Relaxed crystal structures

K2O (C2/m), relaxed in r2SCAN:
{"group": "C2/m", "cell": {"a": 7.764, "b": 13.712, "c": 8.808, "beta": 108.42}, "sites": [["O", "4g", 0, 0.3301, 0], ["O", "4h", 0, 0.1713, 0.5], ["O", "4i", 0.4824, 0, 0.4118], ["K", "8j", 0.1356, 0.1815, 0.8646], ["K", "8j", 0.6281, 0.1726, 0.3785], ["K", "4i", 0.3934, 0, 0.1152], ["K", "4i", 0.1416, 0, 0.4098]]}

K2O (I41/amd), relaxed in r2SCAN:
{"group": "I4_1/amd", "origin": 2, "cell": {"a": 5.128, "c": 13.354}, "sites": [["K", "8e", 0, 0.25, 0.0723], ["O", "4a", 0, 0.75, 0.125]]}

K2Te (Fddd), relaxed in r2SCAN:
{"group": "Fddd", "origin": 1, "cell": {"a": 11.479, "b": 5.842, "c": 13.5}, "sites": [["Te", "8a", 0, 0, 0], ["K", "16e", 0.3223, 0, 0]]}

K2O (Fd-3m), relaxed in r2SCAN:
{"group": "Fd-3m", "origin": 2, "cell": {"a": 11.43}, "sites": [["O", "16c", 0, 0, 0], ["K", "32e", 0.2272, 0.2272, 0.2272]]}
